Relaxed structures from a DFT study of a Ga dangling bond (backed by three N) near the interface of Si3N4 on the polar faces of Al0.25Ga0.75N

They can include metastable forms and reference structures, such as a clean host or a free molecule. Learned potentials proposed many of the starting structures, and made any amorphous part.

A reaction's end (Al20Ga55H22N146OSi50, net moment 1 μB), relaxed in r2SCAN:
294
Lattice="11.4786 0 0 -0.4415 11.4701 0 -0.3003 -0.2072 23.7841" pbc="T T T"
H 7.261 10.334 0.015
N 10.198 1.2 0.475
N 0.046 6.629 0.527
N 9.175 4.405 0.674
N 6.992 1.981 0.775
N 3.835 2.715 0.825
N 0.752 3.521 0.831
N 6.09 5.027 0.755
N 2.128 8.9 0.826
N 10.565 9.682 0.807
N 4.306 11.081 0.774
N 1.638 0.419 0.937
N 3.103 5.807 0.933
N 8.305 7.371 0.907
N 5.245 8.044 0.896
N 7.468 10.426 0.999
Ga 8.743 2.498 1.235
Al 0.407 1.68 1.347
Ga 10.143 7.857 1.314
Al 9.251 10.969 1.302
Ga 6.536 0.281 1.418
Ga 3.361 0.895 1.428
Ga 5.69 3.19 1.385
Ga 2.581 4.099 1.443
Ga 10.953 4.873 1.387
Ga 7.836 5.573 1.43
Al 4.766 6.271 1.434
Ga 1.793 7.051 1.358
Al 0.842 10.19 1.399
Ga 6.989 8.634 1.528
Ga 3.903 9.331 1.484
N 8.793 2.519 3.242
N 9.231 10.941 3.22
N 0.361 1.759 3.262
N 5.664 3.326 3.345
N 10.968 4.851 3.299
N 10.106 7.847 3.275
N 0.864 10.081 3.31
N 6.529 0.211 3.364
N 3.494 0.96 3.375
N 2.579 4.061 3.392
N 7.827 5.552 3.354
N 4.827 6.334 3.357
N 1.739 7.118 3.357
N 6.95 8.618 3.436
N 3.899 9.325 3.409
Ga 1.687 0.449 3.907
Ga 10.1 1.246 3.928
Ga 7.001 2.02 3.918
Ga 9.205 4.292 3.937
Al 3.045 5.835 3.909
Ga 10.55 9.653 3.914
Ga 3.906 2.76 3.975
Ga 0.807 3.524 3.952
Al 6.09 5.063 3.959
Ga -0.029 6.615 3.976
Ga 8.336 7.348 3.959
Al 5.219 8.083 3.999
Al 2.139 8.861 3.982
Ga 7.459 10.438 3.954
Ga 4.346 11.148 4.022
N 6.11 5.053 5.844
N 3.002 5.855 5.835
N 1.698 0.468 5.881
N 10.101 1.236 5.88
N 6.993 1.967 5.888
N 3.9 2.76 5.919
N 0.778 3.553 5.907
N 9.256 4.309 5.887
N -0.026 6.568 5.928
N 8.34 7.369 5.896
N 5.195 8.138 5.878
N 2.167 8.861 5.884
N 10.541 9.659 5.866
N 7.427 10.463 5.906
N 4.373 11.137 5.976
Al 6.555 0.222 6.514
Ga 3.457 0.974 6.549
Ga 0.388 1.747 6.542
Ga 8.766 2.508 6.498
Ga 5.677 3.269 6.517
Ga 2.573 4.063 6.506
Al 10.986 4.813 6.506
Ga 7.878 5.568 6.481
Ga 4.777 6.329 6.504
Al 1.724 7.106 6.48
Ga 10.117 7.883 6.518
Ga 6.981 8.651 6.489
Al 3.896 9.372 6.509
Ga 0.835 10.152 6.536
Ga 9.217 10.924 6.526
N 6.548 0.226 8.418
N 8.763 2.513 8.44
N 10.997 4.806 8.401
N 7.832 5.568 8.416
N 1.73 7.112 8.371
N 6.948 8.635 8.432
N 3.925 9.337 8.399
N 3.43 1.015 8.52
N 0.422 1.713 8.514
N 5.643 3.299 8.475
N 2.616 4.024 8.468
N 4.83 6.328 8.463
N 10.111 7.924 8.459
N 0.85 10.203 8.51
N 9.22 10.925 8.476
Ga 9.204 4.325 9.01
Al 6.113 5.05 9.035
Ga -0.036 6.618 9.016
Ga 8.32 7.373 9.002
Al 5.227 8.101 9.02
Ga 4.326 11.138 9.031
Al 1.717 0.465 9.147
Ga 10.091 1.245 9.095
Ga 6.988 2.008 9.081
Al 3.911 2.783 9.075
Ga 0.844 3.533 9.112
Ga 3.023 5.831 9.078
Ga 2.156 8.872 9.108
Ga 7.44 10.415 9.066
Ga 10.563 9.705 9.181
N 9.199 4.33 10.929
N 6.132 5.027 10.925
N -0.014 6.664 10.937
N 8.348 7.399 10.909
N 5.211 8.103 10.908
N 10.078 1.307 11.036
N 3.921 2.793 10.977
N 2.964 5.861 11.03
N 7.448 10.414 11.022
N 4.283 11.056 10.979
N 1.703 0.472 11.087
N 7.047 1.988 11.053
N 0.821 3.515 11.109
N 2.181 8.829 11.078
N 10.564 9.772 11.198
Ga 3.512 0.978 11.549
Ga 10.968 4.887 11.513
Ga 6.494 0.162 11.578
Al 0.355 1.73 11.636
Al 8.799 2.595 11.559
Ga 5.698 3.262 11.63
Ga 7.867 5.638 11.562
Ga 4.785 6.289 11.551
Ga 10.099 7.919 11.598
Ga 6.987 8.608 11.559
Al 3.931 9.28 11.605
Al 1.669 7.093 11.673
Ga 2.599 4.081 11.755
Ga 9.137 11.04 11.758
Ga 0.935 10.131 11.882
H 0.253 1.535 13.208
N 6.103 -0.081 13.394
O 3.921 1.292 13.442
N 8.968 2.967 13.359
N 10.79 5.228 13.431
N 6.964 8.283 13.443
N 8.062 5.779 13.474
N 4.958 6.133 13.456
N 1.39 7.173 13.544
N 9.979 7.832 13.49
N 2.973 4.172 13.646
N 4.034 8.722 13.553
H 3.466 2.132 13.675
N 5.64 3.212 13.693
N 9.032 0.004 13.775
N 1.503 9.858 13.824
H 6.595 3.478 13.946
H -0.029 4.554 13.866
Si 9.149 4.587 13.913
H 4.263 9.657 13.93
Si 8.383 7.418 13.998
Si 5.466 7.638 14.039
Si -0.222 6.858 14.11
Si 4.574 4.649 14.195
Si 5.531 1.319 14.307
H 0.41 2.665 14.29
Si 2.355 8.385 14.32
H 9.328 10.981 14.334
Si 8.815 1.741 14.528
Si 6.962 11.189 14.473
N 7.232 1.397 15.047
N 0.512 3.429 14.972
Si 2.15 3.875 15.127
Si 0.871 10.67 15.141
N 1.338 0.895 15.403
H 2.856 11.149 15.439
N 9.189 4.355 15.581
N 10.608 10.627 15.551
N 3.314 2.669 15.716
N 5.672 7.671 15.749
N 8.455 7.825 15.713
N 10.014 1.862 15.783
N 6.651 10.183 15.803
N 4.853 0.582 15.873
N 4.695 4.778 15.929
N -0.385 6.791 15.864
Si 10.586 3.471 16.013
N 2.785 8.084 16.008
Si 2.919 1.085 16.122
Si -0.228 0.794 16.162
H 9.023 5.147 16.185
N 1.955 5.248 16.233
Si 7.04 8.579 16.296
Si 4.352 7.942 16.744
Si 4.51 3.278 16.815
Si 9.798 7.57 16.751
N 1.225 10.032 16.777
Si 5.36 10.866 16.816
H 6.436 2.068 16.923
Si 3.453 5.361 17.045
Si 0.499 5.745 16.995
Si -0.423 10.186 17.159
Si 2.495 9.205 17.442
N 4.249 9.604 17.363
N 11.062 4.197 17.461
N 5.703 2.348 17.583
H 6.808 6.037 17.69
N 2.584 1.288 17.796
N 10.265 8.896 17.811
N -0.215 0.299 17.878
N 9.397 6.416 17.941
N 4.056 6.684 17.93
N 3.48 3.964 18.036
N 7.077 8.756 18.013
N 6.904 0.12 18.07
H 2.018 0.569 18.22
N 0.602 6.737 18.435
H 8.752 2.122 18.497
Si 7.926 5.978 18.645
Si 2.659 2.691 18.777
Si 7.391 10.335 18.765
Si 10.057 3.869 18.908
Si 5.928 1.265 19.021
N 9.625 2.192 19.014
N 8.35 4.415 19.192
Si 10.567 6.494 19.222
N 2.114 8.844 19.183
Si 10.34 0.667 19.308
N 8.977 10.64 19.416
Si 10.113 9.273 19.516
Si 6.495 8.104 19.573
Si 4.269 6.265 19.658
N 4.986 -0.076 19.814
N 1.291 3.003 19.816
Si 1.608 7.258 19.779
N 10.931 4.96 19.928
N 3.805 2.287 19.971
N 5.42 4.893 20.005
N 2.563 5.843 20.11
N 7.497 6.845 20.102
N 4.885 7.907 20.117
N 6.394 2.47 20.234
N 9.905 7.745 20.181
N 6.635 9.727 20.186
Si 7.106 4.036 20.29
N 2.141 0.302 20.374
Si 1.721 10.047 20.438
Si 1.126 4.635 20.457
N -0.023 9.867 20.466
Si 3.776 0.729 20.647
Si 4.884 3.363 20.598
Si 4.783 9.721 20.662
Si 1.125 1.58 20.911
N 10.986 0.918 21.014
H -0.383 10.682 20.979
Si 8.694 7.353 21.325
N 0.717 7.356 21.409
H 0.179 8.222 21.373
N 3.142 9.865 21.534
Si 7.264 10.073 21.78
N 8.367 0.266 22.025
N 7.346 4.316 22.029
N 0.78 4.817 22.174
N 9.55 6.013 22.213
N 8.208 8.724 22.183
N 4.075 0.935 22.327
N 4.503 3.643 22.257
N 5.532 10.133 22.269
H 7.563 0.806 22.369
Si 9.806 1.247 22.379
N 1.668 2.286 22.393
N 10.106 3.027 22.376
H 5.468 6.137 22.38
Si -0.156 6.231 22.488
Si 8.957 4.395 22.682
Si 5.761 4.747 22.784
Si 4.052 10.822 22.809
Si 3.423 2.407 22.889
Si 0.37 3.342 22.89
H 1.905 8.674 23.589
H 10.212 9.452 23.566
H 7.947 7.332 23.68
H 4.974 7.9 23.659

A reaction's end (Al20Ga55H22N146OSi50, net moment 1 μB), relaxed in HSE06:
294
Lattice="11.4786 0 0 -0.4415 11.4701 0 -0.3003 -0.2072 23.7841" pbc="T T T"
H 7.28 10.322 0.015
N 10.202 1.2 0.465
N 0.043 6.636 0.527
N 9.175 4.411 0.672
N 6.991 1.982 0.788
N 3.832 2.717 0.833
N 0.751 3.524 0.836
N 6.093 5.029 0.764
N 2.126 8.902 0.838
N 10.565 9.684 0.818
N 4.307 11.076 0.772
N 1.64 0.418 0.949
N 8.307 7.376 0.912
N 5.244 8.042 0.908
N 3.103 5.807 0.953
N 7.471 10.423 1
Ga 8.742 2.5 1.243
Ga 10.142 7.861 1.33
Al 9.252 10.971 1.311
Ga 6.541 0.279 1.424
Ga 3.364 0.895 1.437
Al 0.407 1.678 1.353
Ga 5.69 3.192 1.397
Ga 10.951 4.876 1.394
Ga 7.838 5.578 1.44
Ga 1.791 7.053 1.369
Al 0.84 10.191 1.417
Ga 2.579 4.098 1.458
Al 4.765 6.27 1.451
Ga 6.988 8.633 1.539
Ga 3.902 9.328 1.493
N 8.791 2.52 3.246
N 9.229 10.94 3.225
N 0.36 1.758 3.266
N 10.965 4.849 3.304
N 10.104 7.844 3.287
N 0.864 10.077 3.323
N 6.529 0.208 3.368
N 3.497 0.958 3.381
N 5.663 3.325 3.354
N 2.577 4.058 3.404
N 7.827 5.551 3.361
N 4.827 6.331 3.37
N 1.736 7.115 3.364
N 6.949 8.616 3.445
N 3.9 9.323 3.417
Ga 1.688 0.448 3.908
Ga 10.097 1.245 3.93
Ga 7.002 2.017 3.924
Ga 9.203 4.29 3.946
Al 3.043 5.833 3.914
Ga 10.547 9.65 3.923
Ga 3.906 2.759 3.984
Ga 0.802 3.524 3.958
Al 6.092 5.059 3.969
Ga -0.032 6.611 3.983
Ga 8.333 7.345 3.971
Al 5.219 8.081 4.008
Al 2.141 8.855 3.989
Ga 7.458 10.436 3.962
Ga 4.348 11.145 4.029
N 3.002 5.849 5.845
N 1.699 0.464 5.885
N 10.098 1.229 5.883
N 6.992 1.961 5.896
N 3.899 2.755 5.932
N 0.776 3.549 5.917
N 9.253 4.303 5.898
N 6.111 5.047 5.856
N -0.027 6.561 5.935
N 8.336 7.362 5.908
N 5.197 8.131 5.887
N 2.168 8.853 5.89
N 10.539 9.652 5.875
N 7.427 10.456 5.915
N 4.373 11.13 5.984
Al 6.557 0.215 6.517
Ga 3.457 0.966 6.548
Ga 0.383 1.739 6.537
Ga 8.767 2.501 6.504
Ga 5.678 3.263 6.52
Ga 2.569 4.058 6.506
Al 10.982 4.808 6.511
Ga 7.878 5.562 6.492
Ga 4.779 6.324 6.504
Al 1.722 7.098 6.479
Ga 10.114 7.874 6.522
Ga 6.98 8.646 6.497
Al 3.897 9.363 6.509
Ga 0.833 10.147 6.531
Ga 9.215 10.919 6.533
N 6.55 0.218 8.423
N 10.988 4.799 8.412
N 7.829 5.557 8.434
N 1.726 7.104 8.376
N 6.949 8.627 8.445
N 3.926 9.323 8.403
N 3.431 1.006 8.53
N 0.414 1.704 8.514
N 8.761 2.504 8.453
N 5.643 3.292 8.486
N 2.611 4.021 8.48
N 4.829 6.32 8.473
N 10.106 7.909 8.466
N 0.851 10.193 8.508
N 9.218 10.917 8.489
Ga 9.198 4.311 9.021
Al 6.113 5.042 9.041
Ga -0.04 6.61 9.016
Ga 8.318 7.363 9.009
Al 5.231 8.092 9.021
Ga 4.334 11.123 9.018
Al 1.707 0.457 9.127
Ga 10.087 1.235 9.103
Ga 6.989 1.997 9.081
Al 3.911 2.776 9.056
Ga 0.831 3.52 9.091
Ga 3.024 5.834 9.065
Ga 2.156 8.866 9.097
Ga 7.439 10.407 9.075
Ga 10.562 9.69 9.177
N 6.129 5.017 10.944
N -0.015 6.646 10.949
N 8.347 7.381 10.924
N 5.216 8.085 10.917
N 3.919 2.792 10.978
N 9.194 4.311 10.953
N 2.963 5.865 11.039
N 7.445 10.405 11.042
N 4.285 11.041 10.971
N 1.694 0.465 11.069
N 10.075 1.298 11.056
N 7.041 1.974 11.063
N 0.813 3.507 11.101
N 2.186 8.818 11.077
N 10.569 9.755 11.206
Ga 3.502 0.972 11.473
Ga 10.96 4.875 11.515
Ga 6.488 0.15 11.589
Al 0.355 1.72 11.627
Al 8.791 2.576 11.58
Ga 5.701 3.248 11.612
Ga 2.584 4.085 11.637
Ga 7.87 5.625 11.575
Ga 4.789 6.28 11.55
Ga 10.098 7.908 11.596
Ga 6.991 8.597 11.564
Al 3.935 9.265 11.593
Al 1.659 7.097 11.672
Ga 0.936 10.124 11.847
Ga 9.143 11.022 11.762
H 0.307 1.573 13.216
N 6.088 -0.082 13.41
O 3.815 1.18 13.416
N 8.928 2.94 13.393
N 6.963 8.243 13.45
N 10.792 5.195 13.454
N 8.065 5.758 13.499
N 4.931 6.099 13.474
N 9.983 7.803 13.495
H 3.214 3.038 13.623
N 1.396 7.161 13.559
N 4.057 8.678 13.558
N 5.583 3.143 13.71
N 3.002 4.048 13.657
N 8.996 0.01 13.837
H 3.336 0.419 13.784
N 1.625 9.872 13.84
H 6.563 3.317 13.945
H -0.026 4.528 13.872
Si 9.142 4.557 13.931
H 4.294 9.611 13.932
Si 8.387 7.399 14.009
Si -0.224 6.838 14.115
Si 5.474 7.608 14.05
Si 4.654 4.631 14.246
H 0.447 2.657 14.312
Si 2.395 8.355 14.329
Si 5.438 1.254 14.352
H 9.297 10.986 14.372
Si 6.929 11.194 14.504
Si 8.782 1.719 14.578
N 0.539 3.391 15.028
N 7.179 1.381 15.107
Si 0.892 10.598 15.139
Si 2.139 3.879 15.242
N 1.514 0.805 15.406
N 10.671 10.638 15.546
N 9.19 4.323 15.601
N 8.457 7.85 15.716
N 4.614 0.425 15.803
N 10.071 1.836 15.772
N 3.338 2.728 15.77
N 5.681 7.641 15.76
N 6.57 10.17 15.802
N -0.389 6.789 15.868
Si 10.587 3.454 16.039
N 4.709 4.809 15.965
N 2.808 8.043 16.021
Si -0.129 0.801 16.146
Si 3 1.156 16.214
H 9.034 5.119 16.203
N 1.956 5.27 16.256
Si 7.027 8.585 16.296
Si 9.799 7.584 16.753
Si 4.373 7.93 16.762
N 1.285 10.024 16.773
Si 5.259 10.856 16.797
H 6.37 2.008 16.892
Si 4.533 3.326 16.875
Si 0.476 5.757 17.014
Si 3.454 5.395 17.079
Si -0.369 10.198 17.171
N 4.242 9.561 17.407
N 11.067 4.214 17.469
Si 2.509 9.157 17.466
N 5.68 2.329 17.581
H 6.816 6.048 17.696
N 2.559 1.359 17.837
N 10.296 8.911 17.798
N -0.16 0.314 17.866
N 9.404 6.43 17.945
N 6.845 0.113 18.04
N 4.063 6.699 17.963
N 7.079 8.759 18.012
N 3.49 4.007 18.075
H 2.006 0.63 18.259
N 0.606 6.746 18.441
H 8.734 2.15 18.547
Si 7.932 5.994 18.654
Si 7.366 10.353 18.736
Si 2.665 2.741 18.83
Si 10.062 3.892 18.916
Si 5.913 1.27 19.02
N 9.65 2.212 18.98
N 8.356 4.43 19.2
Si 10.568 6.517 19.233
N 2.107 8.841 19.196
Si 10.357 0.685 19.289
N 8.972 10.67 19.36
Si 10.103 9.297 19.499
Si 6.498 8.121 19.578
Si 4.275 6.278 19.692
N 4.977 -0.06 19.814
N 1.288 3.036 19.838
Si 1.602 7.264 19.797
N 10.932 4.983 19.934
N 3.807 2.301 20
N 5.422 4.903 20.028
N 2.562 5.86 20.131
N 7.497 6.857 20.104
N 4.893 7.922 20.132
N 6.397 2.486 20.221
N 9.893 7.774 20.173
N 6.635 9.751 20.174
Si 7.106 4.057 20.299
N 2.136 0.318 20.373
N -0.028 9.89 20.441
Si 1.717 10.062 20.436
Si 1.121 4.662 20.483
Si 4.898 3.366 20.624
Si 3.77 0.733 20.664
Si 4.783 9.742 20.66
Si 1.123 1.598 20.919
N 10.987 0.932 20.999
H -0.386 10.704 20.957
Si 8.69 7.37 21.326
H 0.149 8.22 21.348
N 0.694 7.36 21.396
N 3.142 9.891 21.522
Si 7.262 10.093 21.771
N 8.372 0.276 22.018
N 7.348 4.323 22.032
N 0.77 4.83 22.188
N 9.544 6.027 22.209
N 8.197 8.741 22.171
N 4.069 0.941 22.337
N 4.512 3.644 22.274
N 5.53 10.152 22.255
H 7.57 0.821 22.351
Si 9.812 1.25 22.387
N 1.667 2.3 22.398
N 10.109 3.033 22.377
H 5.466 6.135 22.388
Si -0.171 6.24 22.5
Si 8.958 4.402 22.689
Si 5.766 4.749 22.799
Si 4.053 10.83 22.813
Si 3.421 2.414 22.901
Si 0.365 3.348 22.901
H 1.896 8.684 23.603
H 10.221 9.46 23.58
H 7.951 7.331 23.688
H 4.972 7.885 23.673

A reaction's end (Al20Ga55H22N146OSi50, net moment 1 μB), relaxed in HSE06:
294
Lattice="11.4786 0 0 -0.4415 11.4701 0 -0.3003 -0.2072 23.7841" pbc="T T T"
H 7.288 10.328 0.018
N 10.2 1.202 0.474
N 0.041 6.633 0.533
N 9.176 4.41 0.677
N 6.994 1.984 0.799
N 3.833 2.717 0.831
N 0.752 3.524 0.837
N 6.093 5.03 0.761
N 2.125 8.903 0.842
N 10.565 9.684 0.823
N 4.309 11.078 0.772
N 8.308 7.375 0.916
N 5.246 8.045 0.909
N 1.638 0.419 0.957
N 3.102 5.81 0.958
N 7.473 10.425 1.004
Ga 8.746 2.502 1.24
Ga 10.142 7.861 1.33
Al 9.253 10.972 1.315
Ga 6.54 0.279 1.421
Ga 3.366 0.896 1.432
Al 0.407 1.682 1.355
Ga 5.689 3.196 1.392
Ga 10.953 4.875 1.391
Ga 7.836 5.577 1.438
Al 4.766 6.271 1.448
Ga 1.79 7.054 1.369
Al 0.84 10.192 1.419
Ga 2.581 4.098 1.452
Ga 6.99 8.634 1.538
Ga 3.903 9.331 1.492
N 8.795 2.523 3.248
N 9.23 10.943 3.231
N 0.36 1.763 3.27
N 10.966 4.853 3.304
N 10.104 7.847 3.29
N 0.863 10.081 3.326
N 6.53 0.211 3.368
N 3.496 0.962 3.379
N 5.664 3.33 3.351
N 2.577 4.062 3.4
N 7.828 5.554 3.362
N 4.829 6.335 3.368
N 1.735 7.118 3.366
N 6.951 8.618 3.445
N 3.9 9.326 3.417
Ga 1.688 0.453 3.908
Ga 10.099 1.249 3.934
Ga 7.001 2.022 3.918
Ga 9.205 4.294 3.946
Al 3.044 5.837 3.914
Ga 10.548 9.652 3.926
Ga 3.906 2.763 3.981
Ga 0.805 3.529 3.958
Al 6.09 5.064 3.97
Ga -0.031 6.614 3.988
Ga 8.332 7.348 3.974
Al 5.219 8.084 4.008
Al 2.141 8.859 3.991
Ga 7.457 10.438 3.962
Ga 4.348 11.149 4.027
N 3.003 5.854 5.843
N 1.695 0.469 5.884
N 10.097 1.236 5.886
N 6.993 1.971 5.889
N 3.899 2.763 5.922
N 0.777 3.555 5.913
N 9.254 4.31 5.896
N 6.109 5.055 5.856
N -0.03 6.568 5.938
N 8.336 7.369 5.91
N 5.196 8.136 5.885
N 2.166 8.859 5.891
N 10.537 9.658 5.877
N 7.428 10.46 5.912
N 4.373 11.139 5.978
Al 6.559 0.225 6.513
Ga 3.456 0.977 6.546
Ga 0.384 1.748 6.543
Ga 8.764 2.509 6.507
Ga 5.674 3.27 6.524
Ga 2.572 4.063 6.513
Al 10.984 4.812 6.518
Ga 7.875 5.568 6.495
Ga 4.776 6.332 6.515
Al 1.724 7.102 6.485
Ga 10.113 7.881 6.529
Ga 6.976 8.652 6.503
Al 3.898 9.37 6.509
Ga 0.834 10.153 6.537
Ga 9.214 10.925 6.534
N 6.558 0.232 8.411
N 8.762 2.514 8.448
N 10.992 4.803 8.414
N 7.829 5.565 8.43
N 1.727 7.104 8.376
N 6.942 8.636 8.448
N 3.924 9.338 8.395
N 3.427 1.016 8.509
N 0.414 1.715 8.512
N 5.639 3.3 8.481
N 2.614 4.022 8.474
N 4.827 6.333 8.477
N 10.104 7.919 8.471
N 0.847 10.198 8.512
N 9.216 10.925 8.484
Ga 9.2 4.321 9.025
Al 6.108 5.05 9.05
Ga -0.038 6.614 9.023
Ga 8.31 7.37 9.018
Al 5.217 8.11 9.044
Ga 4.333 11.145 9.008
Al 1.714 0.469 9.129
Ga 10.088 1.245 9.102
Ga 6.985 2.012 9.087
Al 3.907 2.777 9.086
Ga 0.844 3.529 9.116
Ga 3.023 5.828 9.087
Ga 2.163 8.866 9.098
Ga 7.433 10.417 9.077
Ga 10.556 9.701 9.177
N 9.196 4.324 10.949
N 6.124 5.026 10.941
N -0.02 6.652 10.949
N 8.336 7.394 10.926
N 5.185 8.126 10.937
N 4.313 11.075 10.932
N 10.073 1.303 11.047
N 3.912 2.773 10.987
N 2.962 5.852 11.039
N 7.444 10.414 11.036
N 1.687 0.472 11.058
N 7.045 1.995 11.056
N 0.82 3.511 11.113
N 2.174 8.811 11.065
N 10.551 9.763 11.201
Ga 10.966 4.875 11.523
Ga 6.492 0.176 11.581
Ga 3.506 0.933 11.567
Al 0.354 1.726 11.63
Al 8.79 2.588 11.576
Ga 5.685 3.255 11.647
Ga 7.859 5.63 11.582
Ga 4.779 6.3 11.562
Ga 10.091 7.906 11.604
Ga 6.97 8.608 11.574
Al 1.667 7.082 11.674
Al 3.902 9.339 11.653
Ga 2.606 4.069 11.755
Ga 0.933 10.125 11.791
Ga 9.127 11.039 11.763
H 2.695 10.585 13
H 0.282 1.517 13.209
N 6.07 -0.061 13.394
O 3.882 1.363 13.44
N 8.949 2.941 13.382
N 10.797 5.192 13.453
N 8.079 5.764 13.496
N 4.972 6.105 13.463
N 9.99 7.807 13.496
N 6.97 8.257 13.456
H 3.478 2.244 13.616
N 1.393 7.134 13.557
N 4.051 8.659 13.597
N 5.629 3.197 13.718
N 2.982 4.155 13.658
N 8.998 -0.004 13.801
N 1.572 9.797 13.845
H -0.018 4.526 13.876
Si 9.151 4.557 13.928
H 6.589 3.43 13.974
Si 8.391 7.404 14.01
H 4.264 9.589 13.989
Si -0.222 6.829 14.118
Si 5.483 7.599 14.059
Si 4.585 4.633 14.215
Si 5.437 1.289 14.341
H 0.448 2.645 14.307
Si 2.396 8.294 14.349
H 9.288 10.972 14.353
Si 6.916 11.198 14.484
Si 8.793 1.719 14.564
N 0.552 3.38 15.015
N 7.198 1.379 15.092
Si 0.896 10.593 15.149
Si 2.174 3.886 15.151
N 1.521 0.793 15.396
N 10.674 10.631 15.545
N 9.201 4.313 15.595
N 8.463 7.852 15.716
N 4.64 0.425 15.802
N 10.079 1.826 15.76
N 3.356 2.723 15.753
N 5.691 7.637 15.769
N 6.576 10.173 15.79
N -0.389 6.781 15.87
Si 10.606 3.445 16.024
N 4.695 4.818 15.951
N 2.805 8.024 16.037
Si -0.118 0.797 16.137
Si 3.023 1.15 16.18
H 9.041 5.103 16.203
N 1.946 5.244 16.256
Si 7.032 8.589 16.292
Si 9.802 7.577 16.753
Si 4.38 7.916 16.769
N 1.286 10.014 16.777
Si 5.262 10.856 16.786
H 6.376 2.01 16.889
Si 4.537 3.331 16.855
Si 0.485 5.739 17.009
Si 3.442 5.383 17.064
Si -0.369 10.193 17.17
N 4.246 9.554 17.403
N 11.06 4.203 17.467
Si 2.514 9.148 17.468
N 5.692 2.339 17.578
H 6.809 6.047 17.7
N 2.575 1.345 17.816
N 10.298 8.905 17.8
N -0.159 0.31 17.864
N 9.401 6.425 17.945
N 6.849 0.11 18.039
N 4.058 6.686 17.964
N 7.084 8.761 18.01
N 3.5 4 18.074
H 2.016 0.616 18.229
N 0.604 6.736 18.443
H 8.741 2.137 18.528
Si 7.93 5.989 18.653
Si 7.368 10.351 18.736
Si 2.669 2.728 18.808
Si 10.059 3.884 18.909
Si 5.915 1.271 19.008
N 9.644 2.203 18.987
N 8.354 4.425 19.201
Si 10.567 6.507 19.229
N 2.108 8.834 19.2
Si 10.357 0.679 19.285
N 8.975 10.664 19.365
Si 10.106 9.29 19.499
Si 6.499 8.118 19.572
Si 4.272 6.27 19.682
N 4.981 -0.065 19.815
N 1.292 3.026 19.83
Si 1.601 7.255 19.795
N 10.929 4.973 19.934
N 3.8 2.297 20
N 5.424 4.901 20.036
N 2.561 5.852 20.135
N 7.497 6.855 20.104
N 4.893 7.919 20.128
N 6.393 2.481 20.224
N 9.897 7.766 20.175
N 6.637 9.746 20.174
Si 7.103 4.05 20.295
N 2.137 0.311 20.373
N -0.027 9.884 20.447
Si 1.719 10.055 20.436
Si 1.122 4.652 20.473
Si 4.894 3.362 20.617
Si 3.772 0.73 20.659
Si 4.785 9.737 20.656
Si 1.127 1.595 20.912
N 10.988 0.93 21.004
H -0.384 10.699 20.959
Si 8.69 7.367 21.322
N 0.695 7.357 21.404
H 0.149 8.216 21.352
N 3.144 9.884 21.526
Si 7.264 10.085 21.77
N 8.375 0.27 22.023
N 7.348 4.317 22.034
N 0.77 4.825 22.186
N 9.543 6.024 22.215
N 8.201 8.735 22.178
H 7.569 0.818 22.339
N 4.069 0.937 22.337
N 4.511 3.64 22.273
N 5.534 10.146 22.258
Si 9.811 1.25 22.379
N 1.666 2.294 22.399
N 10.107 3.03 22.384
H 5.465 6.138 22.39
Si -0.17 6.235 22.495
Si 8.957 4.401 22.688
Si 5.765 4.748 22.79
Si 4.055 10.826 22.807
Si 3.422 2.411 22.894
Si 0.366 3.345 22.897
H 1.895 8.685 23.606
H 10.216 9.459 23.585
H 7.955 7.333 23.691
H 4.975 7.891 23.674
